Relaxed crystal structures

Sr2MgP2 (Cmc21), relaxed in r2SCAN:
{"group": "Cmc2_1", "cell": {"a": 4.329, "b": 16.401, "c": 7.579}, "sites": [["Sr", "4a", 0, 0.0389, 0], ["Sr", "4a", 0, 0.204, 0.3364], ["Mg", "4a", 0, 0.4056, 0.1474], ["P", "4a", 0, 0.1701, 0.7277], ["P", "4a", 0, 0.442, 0.8004]]}
